Relaxed structures from a DFT study of Mo(NtBu)2(NMe2)2 adsorbed on hydroxylated α-Al2O3(0001), with 15.3 bridging OH per nm²

They can include metastable forms and reference structures, such as a clean host or a free molecule. Learned potentials proposed many of the starting structures, and made any amorphous part.

A slab (Al49C12H51MoN4O84), relaxed in r2SCAN+rVV10 with the first 35 atoms held:
201
Lattice="12.5758 0 0 -6.2879 10.891 0 0 0 31" pbc="T T F"
Al 0.001 0 5
Al 8.085 1.556 5
Al 3.594 3.112 5
Al -0.897 4.668 5
Al 7.187 6.224 5
Al 2.696 7.78 5
Al -1.796 9.335 5
O 11.002 0.59 5.137
O 1.299 1.069 5.137
O 3.871 1.453 5.137
O 6.511 2.146 5.137
O 9.383 2.625 5.137
O -0.621 3.009 5.137
O 2.019 3.702 5.137
O 4.892 4.181 5.137
O 7.464 4.565 5.137
O -2.472 5.258 5.137
O 0.401 5.737 5.137
O 2.972 6.121 5.137
O 5.612 6.814 5.137
O -4.091 7.293 5.137
O -1.519 7.677 5.137
O 1.121 8.369 5.137
O 3.994 8.848 5.137
O 6.565 9.233 5.137
O -3.37 9.925 5.137
O -0.498 10.404 5.137
O 2.074 10.789 5.137
Al 5.391 1.038 6.002
Al 0.899 2.594 6.002
Al 8.984 4.149 6.002
Al 4.492 5.705 6.002
Al 0.001 7.261 6.002
Al -4.49 8.817 6.002
Al 3.594 10.373 6.002
Al 2.695 0.519 6.281
Al 10.78 2.075 6.281
Al 6.289 3.631 6.281
Al 1.797 5.187 6.281
Al -2.694 6.743 6.281
Al 5.39 8.299 6.281
Al 0.899 9.854 6.281
O 4.275 0.066 7.282
O 6.788 0.559 7.278
O 9.596 0.933 7.28
O -0.216 1.622 7.28
O 2.297 2.116 7.278
O 5.106 2.489 7.279
O 7.868 3.178 7.28
O 10.382 3.671 7.278
O 0.614 4.045 7.278
O 3.377 4.733 7.28
O 5.89 5.227 7.278
O 8.699 5.601 7.279
O -1.115 6.29 7.28
O 1.398 6.784 7.278
O 4.208 7.157 7.278
O 6.97 7.845 7.281
O -3.092 8.338 7.278
O -0.284 8.713 7.279
O 2.478 9.401 7.281
O 4.992 9.894 7.278
O -4.775 10.269 7.279
Al -0.898 4.668 8.15
Al 2.696 7.779 8.15
Al 0 -0.001 8.15
Al 8.084 1.555 8.152
Al 3.595 3.111 8.15
Al 7.187 6.223 8.151
Al -1.795 9.335 8.15
Al 5.388 1.038 8.612
Al 0.895 2.595 8.611
Al 8.979 4.151 8.611
Al 4.489 5.708 8.611
Al -0.002 7.263 8.611
Al -4.495 8.818 8.611
Al 3.588 10.375 8.613
O 8.355 0.12 9.467
O 11.187 0.479 9.464
O 1.112 0.966 9.466
O 3.868 1.68 9.463
O 6.693 2.035 9.469
O 9.194 2.521 9.463
O -0.623 3.233 9.463
O 2.201 3.592 9.468
O 4.704 4.079 9.466
O 7.461 4.79 9.464
O -2.29 5.146 9.467
O 0.211 5.632 9.463
O 2.969 6.345 9.46
O 5.796 6.703 9.468
O 8.297 7.189 9.466
O -1.52 7.9 9.466
O 1.301 8.259 9.472
O 3.806 8.745 9.465
O 6.564 9.457 9.466
O -3.189 9.812 9.468
O -0.684 10.298 9.468
Al 2.695 0.52 10.383
Al 10.779 2.075 10.382
Al 6.289 3.631 10.385
Al 1.795 5.187 10.385
Al -2.697 6.741 10.385
Al 5.391 8.298 10.389
Al 0.896 9.852 10.402
Al 12.553 0.022 10.722
Al 8.062 1.574 10.725
Al 3.57 3.137 10.722
Al -0.922 4.689 10.721
Al 7.163 6.245 10.724
Al 2.674 7.8 10.717
Al -1.818 9.352 10.719
O 6.931 0.451 11.612
H 4.833 0.601 11.614
O 9.61 1.1 11.55
O -0.424 1.543 11.631
O 2.441 2.004 11.606
O 5.111 2.66 11.567
O 7.661 3.098 11.629
O -2.05 3.558 11.605
O 0.616 4.217 11.573
O 3.168 4.656 11.631
O 6.04 5.112 11.612
H 3.92 5.274 11.65
O 8.705 5.769 11.57
O -1.321 6.214 11.625
O 1.546 6.667 11.597
H -0.571 6.833 11.636
O 4.215 7.323 11.563
O 6.762 7.766 11.631
O -2.943 8.223 11.613
O -0.285 8.892 11.596
O 2.275 9.321 11.627
O 5.138 9.781 11.607
H 3.026 9.94 11.632
O -4.769 10.44 11.575
O -2.215 10.885 11.609
H 0.327 2.162 11.652
H 8.417 3.71 11.652
H 7.515 8.382 11.657
H 2.822 1.734 12.445
H -1.665 3.269 12.435
H 6.441 4.825 12.436
H 1.935 6.384 12.428
H -2.532 7.928 12.43
H 5.516 9.5 12.444
H 7.249 0.188 12.48
H 9.799 1.322 12.461
H 5.28 2.924 12.471
H 0.764 4.512 12.472
H 8.871 6.033 12.474
H 4.376 7.564 12.475
H -0.153 9.19 12.499
H -4.627 10.729 12.477
H 4.52 1.123 13.746
H 2.445 7.955 13.849
H -2.555 9.823 13.772
H 3.376 10.551 13.816
H 8.455 2.072 13.9
H 0.177 6.642 13.872
H 11.099 0.578 14.318
H 3.167 6.403 14.374
H 9.933 2.786 14.582
H 0.957 5.207 14.582
C 10.221 0.034 14.678
C 4.957 1.021 14.747
C 2.715 7.342 14.713
H 5.854 1.64 14.802
C 9.013 2.244 14.823
C 0.489 6.172 14.806
H -1.825 8.599 14.848
C -2.137 9.643 14.77
N -1 10.521 14.995
H 3.457 7.889 15.298
H 4.27 10.062 15.255
H -0.401 5.986 15.411
C 9.335 0.93 15.549
H 4.228 1.404 15.479
H 8.401 2.885 15.462
H -2.934 9.812 15.511
C 1.476 7.065 15.57
N 8.092 0.27 15.839
N 0.811 8.3 15.884
Mo 0.509 10.013 16.155
H 11.001 1.739 16.679
H 2.399 5.441 16.674
C 10.05 1.237 16.871
C 1.884 6.383 16.881
H 10.245 0.313 17.417
H 9.435 1.886 17.498
H 1.004 6.17 17.491
H 2.551 7.031 17.451
N 0.032 10.208 18.051
H 6.883 1.335 18.151
H -0.574 8.22 18.318
C 6.501 0.547 18.797
C -0.466 9.138 18.892
H 5.55 0.886 19.23
H -1.444 9.398 19.319
H 7.207 0.402 19.627
H 0.219 8.95 19.731

A slab (Al49C12H51MoN4O84), relaxed in r2SCAN+rVV10 with the first 35 atoms held:
201
Lattice="12.5758 0 0 -6.2879 10.891 0 0 0 31" pbc="T T F"
Al 0.001 0 5
Al 8.085 1.556 5
Al 3.594 3.112 5
Al -0.897 4.668 5
Al 7.187 6.224 5
Al 2.696 7.78 5
Al -1.796 9.335 5
O 11.002 0.59 5.137
O 1.299 1.069 5.137
O 3.871 1.453 5.137
O 6.511 2.146 5.137
O 9.383 2.625 5.137
O -0.621 3.009 5.137
O 2.019 3.702 5.137
O 4.892 4.181 5.137
O 7.464 4.565 5.137
O -2.472 5.258 5.137
O 0.401 5.737 5.137
O 2.972 6.121 5.137
O 5.612 6.814 5.137
O -4.091 7.293 5.137
O -1.519 7.677 5.137
O 1.121 8.369 5.137
O 3.994 8.848 5.137
O 6.565 9.233 5.137
O -3.37 9.925 5.137
O -0.498 10.404 5.137
O 2.074 10.789 5.137
Al 5.391 1.038 6.002
Al 0.899 2.594 6.002
Al 8.984 4.149 6.002
Al 4.492 5.705 6.002
Al 0.001 7.261 6.002
Al -4.49 8.817 6.002
Al 3.594 10.373 6.002
Al 2.696 0.519 6.281
Al 10.78 2.075 6.28
Al 6.289 3.631 6.282
Al 1.797 5.187 6.28
Al -2.695 6.743 6.28
Al 5.391 8.299 6.281
Al 0.898 9.854 6.281
O 4.275 0.065 7.284
O 6.788 0.558 7.28
O 9.598 0.933 7.28
O -0.216 1.621 7.281
O 2.297 2.116 7.28
O 5.107 2.489 7.279
O 7.869 3.176 7.281
O 10.382 3.669 7.275
O 0.615 4.044 7.278
O 3.376 4.733 7.282
O 5.889 5.227 7.279
O 8.698 5.6 7.278
O -1.114 6.288 7.274
O 1.4 6.783 7.277
O 4.207 7.156 7.281
O 6.968 7.845 7.281
O -3.095 8.34 7.276
O -0.283 8.713 7.28
O 2.48 9.402 7.28
O 4.993 9.895 7.279
O -4.775 10.269 7.28
Al -0.898 4.668 8.142
Al 2.694 7.779 8.149
Al -6.286 10.89 8.15
Al 8.085 1.553 8.154
Al 3.596 3.111 8.152
Al 7.186 6.222 8.153
Al -1.797 9.332 8.157
Al 5.387 1.035 8.616
Al 0.897 2.594 8.61
Al 8.978 4.149 8.608
Al 4.488 5.708 8.613
Al -0.003 7.268 8.61
Al -4.493 8.818 8.61
Al 3.59 10.374 8.611
O -1.533 7.892 9.448
O 8.363 0.124 9.466
O 11.187 0.476 9.47
O 1.113 0.964 9.466
O 3.868 1.681 9.465
O 6.694 2.036 9.468
O 9.199 2.522 9.469
O -0.623 3.228 9.461
O 2.196 3.593 9.475
O 4.701 4.079 9.469
O 7.459 4.787 9.46
O -2.285 5.141 9.455
O 0.211 5.635 9.46
O 2.969 6.345 9.469
O 5.797 6.7 9.474
O 8.295 7.189 9.462
O 1.312 8.261 9.463
O 3.813 8.744 9.465
O 6.565 9.456 9.466
O -3.189 9.81 9.474
O -0.688 10.296 9.475
Al 2.7 0.519 10.386
Al 10.781 2.07 10.386
Al 6.287 3.631 10.383
Al 1.787 5.189 10.39
Al -2.696 6.739 10.371
Al 5.396 8.293 10.386
Al 0.9 9.86 10.401
Al 12.557 0.017 10.72
Al 8.067 1.581 10.727
Al 3.566 3.141 10.725
Al -0.928 4.675 10.704
Al 7.182 6.242 10.73
Al 2.679 7.806 10.713
Al -1.819 9.349 10.736
O 8.729 5.768 11.547
O -0.272 8.944 11.548
O 6.935 0.465 11.602
H 4.826 0.588 11.649
O 9.61 1.1 11.572
O -0.412 1.543 11.628
O 2.441 2.005 11.609
H 0.346 2.154 11.628
O 5.108 2.667 11.571
O 7.665 3.107 11.626
O -2.035 3.548 11.619
H 8.411 3.733 11.631
O 0.607 4.238 11.576
O 3.163 4.667 11.634
O 6.043 5.117 11.611
H 3.917 5.282 11.648
O -1.311 6.202 11.62
O 1.529 6.692 11.609
H -0.513 6.753 11.592
O 4.211 7.324 11.575
O 6.768 7.765 11.634
O -2.935 8.213 11.616
O 2.287 9.329 11.623
O 5.147 9.776 11.616
H 3.037 9.947 11.643
O -4.769 10.436 11.575
O -2.23 10.883 11.628
H 7.525 8.376 11.654
H 7.264 0.13 12.438
H 2.841 1.719 12.434
H -1.582 3.277 12.423
H 6.437 4.821 12.435
H 1.919 6.374 12.427
H -2.551 7.871 12.428
H -0.077 8.484 12.369
H 5.563 9.486 12.431
H 9.769 1.382 12.473
H 5.276 2.927 12.476
H 0.657 4.547 12.485
H 9.001 5.946 12.461
H 4.365 7.613 12.474
H -4.608 10.726 12.473
H 0.549 2.572 13.832
H 7.915 4.547 13.927
H 1.541 8.784 13.856
H -0.675 10.01 13.907
H 9.562 3.939 14.05
H 7.529 6.971 14.035
H 1.922 3.664 14.058
N -0.351 7.972 14.343
N -3.203 6.008 14.362
H 1.562 7.11 14.441
C 8.858 4.649 14.479
H -2.092 9.163 14.473
C 1.184 3.049 14.58
C 1.088 8.083 14.569
C -1.011 9.242 14.615
N -0.331 4.932 14.816
C 8.354 6.97 14.761
H -3.819 7.985 14.783
Mo -1.34 6.373 15.006
H 1.717 2.266 15.128
H -1.339 2.533 15.484
H 8.662 4.379 15.527
C 0.354 3.884 15.559
H 1.3 8.432 15.591
H -0.816 9.589 15.641
H 7.952 6.743 15.759
H 2.023 5.145 16.126
C -0.694 2.994 16.235
C 1.273 4.514 16.608
N -1.56 6.717 16.7
H -0.21 2.198 16.808
H -1.316 3.585 16.91
H 1.788 3.74 17.181
H 0.692 5.132 17.293
H -2.749 8.879 17.661
H -3.8 7.488 17.97
H -0.247 8.666 17.982
C -1.679 7.043 18.094
C -2.878 7.985 18.273
H 0.471 7.106 18.402
H -2.787 5.239 18.556
C -0.397 7.749 18.553
H -1.043 5.096 18.822
C -1.9 5.765 18.911
H -2.97 8.287 19.319
H -0.463 8.002 19.613
H -2.038 6.01 19.966

A slab (Al49C12H51MoN4O84), relaxed in r2SCAN+rVV10 with the first 35 atoms held:
201
Lattice="12.5758 0 0 -6.2879 10.891 0 0 0 31" pbc="T T F"
Al 0.001 0 5
Al 8.085 1.556 5
Al 3.594 3.112 5
Al -0.897 4.668 5
Al 7.187 6.224 5
Al 2.696 7.78 5
Al -1.796 9.335 5
O 11.002 0.59 5.137
O 1.299 1.069 5.137
O 3.871 1.453 5.137
O 6.511 2.146 5.137
O 9.383 2.625 5.137
O -0.621 3.009 5.137
O 2.019 3.702 5.137
O 4.892 4.181 5.137
O 7.464 4.565 5.137
O -2.472 5.258 5.137
O 0.401 5.737 5.137
O 2.972 6.121 5.137
O 5.612 6.814 5.137
O -4.091 7.293 5.137
O -1.519 7.677 5.137
O 1.121 8.369 5.137
O 3.994 8.848 5.137
O 6.565 9.233 5.137
O -3.37 9.925 5.137
O -0.498 10.404 5.137
O 2.074 10.789 5.137
Al 5.391 1.038 6.002
Al 0.899 2.594 6.002
Al 8.984 4.149 6.002
Al 4.492 5.705 6.002
Al 0.001 7.261 6.002
Al -4.49 8.817 6.002
Al 3.594 10.373 6.002
Al 2.696 0.519 6.281
Al 10.78 2.075 6.281
Al 6.289 3.631 6.281
Al 1.797 5.187 6.281
Al -2.694 6.742 6.28
Al 5.39 8.298 6.281
Al 0.899 9.854 6.28
O 4.275 0.066 7.28
O 6.789 0.559 7.277
O 9.598 0.933 7.279
O -0.216 1.621 7.282
O 2.297 2.115 7.279
O 5.106 2.488 7.28
O 7.869 3.177 7.28
O 10.382 3.671 7.278
O 0.615 4.045 7.279
O 3.376 4.733 7.28
O 5.891 5.227 7.278
O 8.7 5.601 7.278
O -1.114 6.288 7.28
O 1.399 6.782 7.278
O 4.208 7.156 7.279
O 6.97 7.845 7.28
O -3.092 8.339 7.277
O -0.283 8.712 7.277
O 2.479 9.401 7.28
O 4.993 9.894 7.278
O -4.775 10.268 7.279
Al 8.085 1.554 8.15
Al 7.188 6.223 8.15
Al -1.795 9.334 8.149
Al 3.594 3.11 8.153
Al -0.896 4.666 8.15
Al 2.696 7.778 8.151
Al -6.286 10.89 8.15
Al 5.385 1.039 8.612
Al 0.897 2.593 8.612
Al 8.981 4.15 8.61
Al 4.488 5.705 8.611
Al -0.001 7.262 8.61
Al -4.493 8.818 8.611
Al 3.591 10.373 8.611
O 8.362 0.121 9.464
O 11.184 0.476 9.468
O 1.113 0.962 9.468
O 3.865 1.675 9.466
O 6.697 2.034 9.464
O 9.197 2.521 9.466
O -0.623 3.234 9.463
O 2.202 3.589 9.469
O 4.703 4.076 9.464
O 7.462 4.788 9.463
O -2.289 5.146 9.468
O 0.214 5.633 9.466
O 2.971 6.344 9.464
O 5.795 6.701 9.467
O 8.297 7.187 9.462
O -1.521 7.899 9.458
O 1.306 8.257 9.467
O 3.807 8.743 9.466
O 6.565 9.455 9.466
O -3.189 9.814 9.47
O -0.684 10.299 9.463
Al 2.695 0.515 10.401
Al 10.78 2.074 10.383
Al 6.288 3.63 10.382
Al 1.799 5.185 10.386
Al -2.695 6.742 10.383
Al 5.389 8.296 10.384
Al 0.901 9.853 10.387
Al 12.557 0.015 10.72
Al 8.063 1.576 10.721
Al 3.572 3.128 10.725
Al -0.92 4.691 10.722
Al 7.164 6.244 10.721
Al 2.673 7.8 10.723
Al -1.816 9.354 10.715
O 6.936 0.444 11.604
H 4.824 0.603 11.629
O 9.604 1.103 11.574
O -0.418 1.548 11.611
O 2.441 2.003 11.612
H 0.343 2.155 11.612
O 5.12 2.653 11.55
O 7.662 3.098 11.631
O -2.047 3.558 11.608
O 0.62 4.214 11.568
O 3.171 4.651 11.631
O 6.036 5.112 11.605
O 8.702 5.771 11.572
O -1.321 6.211 11.63
O 1.55 6.665 11.612
H -0.569 6.827 11.646
O 4.215 7.323 11.569
O 6.765 7.768 11.626
O -2.942 8.221 11.595
H 7.514 8.388 11.639
O -0.273 8.876 11.558
O 2.272 9.32 11.629
O 5.143 9.777 11.611
O -4.774 10.445 11.594
O -2.214 10.874 11.626
H 8.412 3.716 11.652
H 3.927 5.263 11.653
H 3.024 9.936 11.656
H 7.312 0.162 12.441
H -1.659 3.284 12.442
H 6.421 4.824 12.436
H 1.953 6.379 12.436
H -2.548 7.934 12.422
H 5.554 9.48 12.427
H 9.748 1.389 12.476
H 2.762 1.734 12.478
H 5.309 2.879 12.46
H 0.789 4.479 12.472
H 8.85 6.067 12.471
H 4.38 7.588 12.473
H -0.108 9.111 12.47
H -4.636 10.737 12.498
H 11.924 0.409 13.781
H 5.255 1.159 13.793
H 0.144 2.587 13.765
H -1.955 9.44 13.827
H 4.043 3.562 13.947
H -4.219 8.082 13.9
H 6.698 2.07 14.282
H -1.213 7.882 14.305
C 5.829 1.515 14.65
H 5.538 4.263 14.608
H -3.385 6.658 14.575
C -1.658 8.814 14.672
C 12.373 0.196 14.76
C 0.592 2.471 14.759
H 1.486 3.093 14.816
C -3.866 7.612 14.82
H 6.408 10.044 14.793
C 4.622 3.719 14.86
N 0.933 1.076 14.983
H 6.181 0.642 15.204
H -0.902 9.356 15.243
H 11.593 0.332 15.526
H -0.131 2.839 15.504
H 4.025 4.35 15.522
H 7.844 7.405 15.452
C 4.96 2.393 15.556
C -2.873 8.522 15.557
N 3.723 1.725 15.856
N -3.548 9.749 15.881
Mo 2.433 0.569 16.159
H -1.903 6.913 16.642
H 6.646 3.183 16.669
C 5.698 2.677 16.87
C -2.424 7.848 16.86
H 5.904 1.743 17.395
H -1.75 8.506 17.41
H 5.095 3.313 17.519
H -3.286 7.627 17.492
N 1.951 0.744 18.055
H 2.542 2.751 18.199
H -4.953 9.645 18.285
C 2.154 1.953 18.829
C -4.833 10.549 18.878
H 1.211 2.294 19.279
H -5.805 10.805 19.322
H 2.865 1.778 19.649
H -4.141 10.338 19.706

A slab (Al49C12H51MoN4O84), relaxed in r2SCAN+rVV10 with the first 35 atoms held:
201
Lattice="12.5758 0 0 -6.2879 10.891 0 0 0 31" pbc="T T F"
Al 0.001 0 5
Al 8.085 1.556 5
Al 3.594 3.112 5
Al -0.897 4.668 5
Al 7.187 6.224 5
Al 2.696 7.78 5
Al -1.796 9.335 5
O 11.002 0.59 5.137
O 1.299 1.069 5.137
O 3.871 1.453 5.137
O 6.511 2.146 5.137
O 9.383 2.625 5.137
O -0.621 3.009 5.137
O 2.019 3.702 5.137
O 4.892 4.181 5.137
O 7.464 4.565 5.137
O -2.472 5.258 5.137
O 0.401 5.737 5.137
O 2.972 6.121 5.137
O 5.612 6.814 5.137
O -4.091 7.293 5.137
O -1.519 7.677 5.137
O 1.121 8.369 5.137
O 3.994 8.848 5.137
O 6.565 9.233 5.137
O -3.37 9.925 5.137
O -0.498 10.404 5.137
O 2.074 10.789 5.137
Al 5.391 1.038 6.002
Al 0.899 2.594 6.002
Al 8.984 4.149 6.002
Al 4.492 5.705 6.002
Al 0.001 7.261 6.002
Al -4.49 8.817 6.002
Al 3.594 10.373 6.002
Al 2.696 0.519 6.281
Al 10.78 2.075 6.281
Al 6.288 3.631 6.281
Al 1.797 5.186 6.28
Al -2.694 6.742 6.282
Al 5.39 8.298 6.281
Al 0.898 9.854 6.281
O 4.275 0.064 7.281
O 6.788 0.559 7.279
O 9.597 0.933 7.28
O -0.217 1.62 7.279
O 2.297 2.114 7.275
O 5.106 2.488 7.278
O 7.867 3.177 7.282
O 10.38 3.671 7.279
O 0.613 4.044 7.277
O 3.378 4.734 7.276
O 5.892 5.228 7.278
O 8.699 5.601 7.281
O -1.116 6.288 7.281
O 1.398 6.782 7.278
O 4.209 7.157 7.279
O 6.97 7.845 7.283
O -3.093 8.338 7.28
O -0.284 8.712 7.28
O 2.478 9.4 7.28
O 4.992 9.895 7.279
O -4.774 10.267 7.28
Al 0.003 -0.001 8.15
Al 3.593 3.111 8.147
Al 8.084 1.554 8.151
Al -0.897 4.665 8.154
Al 7.187 6.222 8.152
Al 2.696 7.776 8.15
Al -1.796 9.334 8.152
Al 5.384 1.038 8.612
Al 0.897 2.594 8.61
Al 8.981 4.151 8.612
Al 4.488 5.706 8.611
Al -0.003 7.259 8.611
Al -4.493 8.818 8.614
Al 3.589 10.372 8.61
O 8.36 0.12 9.465
O 11.183 0.476 9.469
O 1.11 0.964 9.466
O 3.866 1.674 9.462
O 6.692 2.031 9.471
O 9.193 2.52 9.466
O -0.626 3.228 9.457
O 2.207 3.594 9.451
O 4.706 4.077 9.461
O 7.462 4.787 9.467
O -2.289 5.142 9.475
O 0.21 5.63 9.464
O 2.969 6.343 9.459
O 5.796 6.699 9.473
O 8.299 7.187 9.47
O -1.521 7.899 9.466
O 1.303 8.257 9.467
O 3.806 8.744 9.465
O 6.562 9.454 9.466
O -3.189 9.812 9.475
O -0.684 10.299 9.467
Al 2.693 0.521 10.404
Al 10.778 2.073 10.377
Al 6.284 3.628 10.384
Al 1.794 5.18 10.387
Al -2.692 6.738 10.387
Al 5.388 8.295 10.386
Al 0.9 9.85 10.385
Al 12.551 0.018 10.718
Al 8.06 1.575 10.723
Al 3.565 3.129 10.711
Al -0.91 4.683 10.731
Al 7.165 6.243 10.724
Al 2.671 7.793 10.719
Al -1.819 9.355 10.722
O 6.944 0.439 11.62
H 4.808 0.618 11.636
O 9.604 1.1 11.569
O -0.416 1.544 11.631
O 2.438 2.005 11.596
H 0.341 2.157 11.618
O 5.108 2.66 11.56
O 7.663 3.097 11.634
O -2.039 3.547 11.613
H 8.42 3.708 11.649
O 0.63 4.213 11.553
O 3.169 4.645 11.626
O 6.049 5.106 11.626
O 8.706 5.768 11.577
O -1.318 6.209 11.635
O 1.547 6.664 11.598
H -0.557 6.816 11.639
O 4.213 7.322 11.562
O 6.764 7.764 11.633
O -2.938 8.221 11.619
O -0.277 8.877 11.572
O 2.274 9.316 11.631
O 5.141 9.777 11.616
H 3.03 9.927 11.649
O -4.778 10.437 11.579
O -2.216 10.874 11.628
H 3.92 5.26 11.669
H 7.516 8.381 11.658
H 7.369 0.142 12.428
H -1.607 3.222 12.406
H 6.485 4.777 12.416
H 1.918 6.34 12.421
H -2.516 7.922 12.429
H 5.555 9.479 12.43
H 9.762 1.382 12.47
H 2.784 1.863 12.491
H 5.216 2.96 12.463
H 0.874 4.33 12.484
H 8.861 6.056 12.476
H 4.355 7.597 12.467
H -0.107 9.155 12.471
H -4.644 10.784 12.461
H 4.973 0.755 13.841
H 5.45 6.418 13.807
H 0.047 6.267 13.961
H -1.03 4.187 14.062
H -3.505 10.779 14.053
H 5.353 2.389 14.433
H -0.143 2.691 14.397
N 3.31 1.87 14.481
N 1.007 4.463 14.465
H 1.73 6.439 14.519
H 1.426 0.914 14.575
C 4.722 1.515 14.589
H 4.193 7.356 14.646
C 2.486 0.696 14.736
C -0.24 3.743 14.683
C 0.798 5.894 14.669
C 5.124 6.797 14.777
H 6.587 4.495 15.017
Mo 2.627 3.584 15.247
N 3.931 4.75 15.196
H 5.886 7.483 15.155
H 4.953 1.11 15.587
H -0.567 3.796 15.733
H 0.443 6.107 15.69
H 2.607 0.329 15.766
C 4.906 5.647 15.767
C 6.218 4.881 15.97
H 6.982 5.538 16.392
H 6.066 4.038 16.646
N 2.147 3.188 16.881
H 3.447 6.715 16.958
C 4.395 6.193 17.102
H 5.118 6.892 17.529
H 4.234 5.378 17.808
H -0.05 2.113 17.923
H 1.273 0.944 18.034
C 1.892 3.008 18.283
H 0.39 4.566 18.345
C 0.875 1.871 18.449
H 3.616 1.728 18.567
H 2.024 5.127 18.729
H 3.934 3.439 18.88
C 1.317 4.307 18.859
C 3.199 2.641 18.994
H 0.646 1.713 19.505
H 1.104 4.191 19.924
H 3.023 2.481 20.06

The free adsorbate (C12H30MoN4), relaxed in r2SCAN+rVV10:
47
C12H30MoN4
Mo -0.621 0.193 0.295
C 0.262 -3.71 0.727
C 0.315 -2.737 -0.457
C -0.49 -3.301 -1.634
C 1.767 -2.51 -0.88
N -0.291 -1.5 -0.047
H -0.771 -3.877 1.034
H 0.814 -3.302 1.575
H 0.703 -4.671 0.451
H -0.484 -2.596 -2.466
H -0.061 -4.247 -1.972
H -1.525 -3.476 -1.337
H 2.337 -2.085 -0.052
H 1.812 -1.815 -1.72
H 2.232 -3.452 -1.178
C 2.699 1.096 -1.359
C 1.812 2.043 -0.548
C 2.57 2.539 0.689
C 1.391 3.236 -1.416
N 0.622 1.368 -0.109
H 3.001 0.246 -0.747
H 2.153 0.719 -2.225
H 3.595 1.614 -1.707
H 1.946 3.222 1.269
H 2.844 1.697 1.326
H 3.48 3.066 0.393
H 0.831 2.89 -2.286
H 2.269 3.785 -1.761
H 0.757 3.916 -0.845
C -2.509 2.027 -1.199
N -2.218 0.684 -0.746
C -3.246 -0.256 -1.141
H -2.63 2.053 -2.293
H -3.445 2.4 -0.759
H -1.706 2.708 -0.925
H -3.374 -0.259 -2.234
H -4.217 0.009 -0.699
H -2.987 -1.264 -0.822
C -1.396 -0.762 3.065
N -0.927 0.326 2.234
C -0.727 1.54 2.997
H -1.497 -1.674 2.48
H -2.373 -0.528 3.512
H -0.696 -0.953 3.891
H -0.342 2.335 2.36
H -0.012 1.374 3.816
H -1.667 1.885 3.449
